Relaxed structures: P42/mnm RuO2(110) on P63/mmc Zn(0001)

3 cells of RuO2(110) on 10 of Zn(0001), with [1-11] along [5-4-10]; the film is strained by +2.8% and −1.4% in the plane and −0.4% along its normal. The learned potential PET-MAD placed the film on the substrate, for up to three pairs of terminations. DFT then relaxed up to 6 Å on each side of the interface, with the rest of the substrate held and the rest of the film rigid, and the same atoms of each slab alone.

The interface (48 O, 24 Ru and 50 Zn atoms), relaxed in r2SCAN+rVV10:
122
Lattice="-1.3139 6.8271 0 -7.8833 -4.5514 0 0 0 35.84" pbc="T T F"
Zn -6.577 -3.793 6.562
Zn -7.891 -1.517 6.562
Zn -5.263 -1.517 6.562
Zn -2.636 -1.517 6.562
Zn -6.577 0.759 6.562
Zn -3.95 0.759 6.562
Zn -1.322 0.759 6.562
Zn -5.263 3.034 6.562
Zn -2.636 3.034 6.562
Zn -1.322 5.31 6.562
Zn -7.888 -3.035 8.94
Zn -5.26 -3.035 8.94
Zn -6.574 -0.759 8.94
Zn -3.947 -0.759 8.94
Zn -1.319 -0.759 8.94
Zn -7.888 1.516 8.94
Zn -5.261 1.516 8.94
Zn -2.633 1.516 8.94
Zn -3.947 3.792 8.94
Zn -1.319 3.792 8.94
Zn -6.569 -3.793 11.236
Zn -7.883 -1.517 11.236
Zn -5.255 -1.517 11.236
Zn -2.628 -1.517 11.236
Zn -6.569 0.759 11.236
Zn -3.942 0.759 11.236
Zn -1.314 0.759 11.236
Zn -5.255 3.034 11.236
Zn -2.628 3.034 11.236
Zn -1.314 5.31 11.236
Zn -5.27 -3.01 13.446
Zn -7.917 -3.018 13.497
Zn -1.349 -0.725 13.49
Zn -7.87 1.514 13.468
Zn -3.947 3.77 13.459
Zn -5.222 1.545 13.59
Zn -1.342 3.773 13.638
Zn -3.986 -0.737 13.665
Zn -2.608 1.524 13.889
Zn -6.631 -0.815 14.007
Zn -1.277 5.458 15.695
Zn -6.595 -3.554 15.795
Zn -6.55 1.111 15.806
Zn -3.866 5.201 15.753
Zn -5.183 -1.472 16.066
Zn -3.946 1.154 16.095
Zn -1.241 0.932 16.243
Zn -5.295 3.218 16.271
Zn -2.456 3.166 16.306
Zn -7.755 -1.364 16.46
O -7.838 0.553 17.315
O -1.765 -0.705 17.355
O -4.745 -0.095 17.408
O -6.883 -1.558 18.61
O -2.093 3.761 18.594
O -7.517 -3.935 18.656
Ru -5.673 -3.132 18.656
Ru -3.253 -0.469 18.75
Ru -6.316 0.296 18.738
O -2.724 1.372 18.709
O -5.784 2.131 18.688
Ru -0.879 2.167 18.653
Ru -3.938 2.938 18.669
O -5.131 4.52 18.655
Ru -1.506 5.609 18.701
O -1.704 -0.844 19.902
O -4.8 -0.092 19.922
O -7.87 0.664 19.889
O -5.67 -3.092 20.589
O -0.848 2.214 20.605
O -3.922 2.972 20.603
Ru -7.202 -2.712 21.799
O -3.57 -1.616 21.817
O -6.64 -0.859 21.82
Ru -1.72 -0.82 21.82
Ru -4.793 -0.06 21.828
Ru -7.859 0.698 21.816
O -2.941 0.738 21.812
O -6.013 1.497 21.806
O -9.073 2.257 21.808
Ru -2.383 2.595 21.8
Ru -5.45 3.357 21.796
O -1.82 4.449 21.818
O -5.668 -3.093 23.029
O -0.851 2.217 23.029
O -3.916 2.975 23.029
O -1.727 -0.817 23.739
O -4.793 -0.059 23.739
O -7.858 0.7 23.739
Ru -3.259 -0.437 24.946
Ru -6.325 0.322 24.946
Ru -1.507 5.632 24.946
O -7.51 -3.885 24.961
Ru -5.667 -3.091 24.973
O -6.888 -1.54 24.958
O -2.693 1.425 24.961
O -5.758 2.183 24.961
Ru -0.849 2.219 24.973
Ru -3.915 2.977 24.973
O -2.071 3.77 24.958
O -5.136 4.529 24.958
O -1.728 -0.816 26.147
O -4.793 -0.058 26.147
O -7.859 0.701 26.147
O -5.666 -3.091 26.907
O -0.849 2.22 26.907
O -3.915 2.978 26.907
Ru -1.722 -0.814 28.014
Ru -4.788 -0.055 28.014
Ru -7.854 0.703 28.014
Ru -7.202 -2.709 28.188
O -3.56 -1.586 28.157
O -6.626 -0.827 28.157
O -2.949 0.719 28.156
O -6.014 1.477 28.156
O -9.08 2.236 28.156
Ru -2.385 2.601 28.188
Ru -5.45 3.36 28.188
O -1.808 4.483 28.157
O -5.672 -3.091 29.262
O -0.854 2.22 29.262
O -3.92 2.978 29.262

The strained slab of P42/mnm RuO2(110) alone (48 O and 24 Ru atoms), relaxed in r2SCAN+rVV10:
72
Lattice="-1.3139 6.8271 0 -7.8833 -4.5514 0 0 0 25.6" pbc="T T F"
O -1.74 -0.798 6.935
O -4.806 -0.039 6.935
O -7.872 0.719 6.935
Ru -3.272 -0.416 7.993
Ru -6.338 0.342 7.993
Ru -1.521 5.652 7.993
O -7.523 -3.846 8.053
O -6.904 -1.539 8.055
O -2.705 1.464 8.053
O -5.771 2.222 8.053
O -2.087 3.771 8.055
O -5.152 4.53 8.055
Ru -5.681 -3.072 8.191
Ru -0.863 2.238 8.191
Ru -3.929 2.997 8.191
O -1.74 -0.797 9.287
O -4.806 -0.039 9.287
O -7.872 0.72 9.287
O -5.682 -3.074 10.047
O -0.864 2.236 10.047
O -3.93 2.994 10.047
Ru -7.215 -2.695 11.245
O -3.586 -1.593 11.219
O -6.652 -0.834 11.219
Ru -1.74 -0.799 11.209
Ru -4.806 -0.04 11.209
Ru -7.872 0.718 11.209
O -2.96 0.755 11.22
O -6.026 1.513 11.22
O -9.092 2.272 11.219
Ru -2.397 2.615 11.245
Ru -5.463 3.373 11.245
O -1.834 4.476 11.219
O -5.682 -3.075 12.446
O -0.864 2.235 12.446
O -3.93 2.994 12.446
O -1.74 -0.799 13.156
O -4.806 -0.041 13.156
O -7.872 0.718 13.156
O -7.524 -3.867 14.378
Ru -5.68 -3.073 14.39
O -6.901 -1.522 14.376
Ru -3.273 -0.418 14.363
Ru -6.338 0.34 14.363
O -2.706 1.443 14.378
O -5.772 2.201 14.378
Ru -0.862 2.237 14.39
Ru -3.928 2.995 14.39
O -2.084 3.788 14.376
O -5.15 4.547 14.376
Ru -1.521 5.65 14.363
O -1.741 -0.798 15.564
O -4.807 -0.04 15.564
O -7.872 0.719 15.564
O -5.68 -3.072 16.324
O -0.862 2.238 16.324
O -3.928 2.996 16.324
Ru -1.735 -0.796 17.432
Ru -4.801 -0.037 17.432
Ru -7.867 0.721 17.432
Ru -7.216 -2.69 17.606
O -3.574 -1.568 17.574
O -6.639 -0.809 17.574
O -2.962 0.737 17.573
O -6.028 1.495 17.573
O -9.093 2.254 17.573
Ru -2.398 2.62 17.606
Ru -5.464 3.378 17.606
O -1.822 4.501 17.574
O -5.685 -3.072 18.679
O -0.868 2.238 18.679
O -3.934 2.996 18.679
